CaAu4Sb2 (R-3m)

This crystal was modelled from SrAu4Sb2 (R-3m; itself a constructed crystal) by replacing Sr by Ca.

How was it computed?
We optimised the atoms and lattice with plane-wave r2SCAN in VASP, keeping the symmetry. For comparison we relaxed it with PBEsol (VASP) and the machine-learned potential PET-MAD-S 1.6.

Computing times, on virtual CPUs of a shared AMD EPYC server
Method | k-points | One run
r2SCAN (VASP) | 9×9×9 | 2.7 min on 6 CPUs
PBEsol (VASP) | 9×9×9 | 2.6 min on 2 CPUs
HSE06 (VASP) | 8×8×8 | 79 min on 16 CPUs
PET-MAD-S 1.6 | n/a | under 1 s on 1 CPU
One run is the wall time to compute the 7-atom cell from scratch, at fixed geometry with those k-points, plus any analysis of its bands, orbitals and charges, which differs between methods. HSE06 (VASP) takes its exact exchange from every second k-point along each axis.

A machine-learned potential finds that this structure, once disturbed, distorts and gains at least 27 meV per atom. The density of states is a broadened average over interpolated bands, and can be 20% or more from the value at the Fermi level itself.

Where are the atoms?
Trigonal, R-3m (No. 166, hexagonal axes), with a = 4.692 Å, c = 25.042 Å
Ca 3a (0, 0, 0)
Sb 6c (0, 0, 0.2535)
Au 6c (0, 0, 0.1454), 6c (0, 0, 0.4087)

What does the calculation predict?
Property | r2SCAN | PBEsol | PET-MAD-S 1.6
Formation energy (eV/atom) | −0.329 | −0.295 | −0.303
Volume per atom (Å³) | 22.73 | 21.53 | 22.66
Density of states at E_F (states/eV per atom) | 0.20 | 0.21 | n/a

It has no band gap in r2SCAN. It has none in HSE06 either.

What is known of its stability?
At 0 K, PET-MAD-S 1.6 finds it unstable, with imaginary vibration at the zone centre (down to 36i cm⁻¹).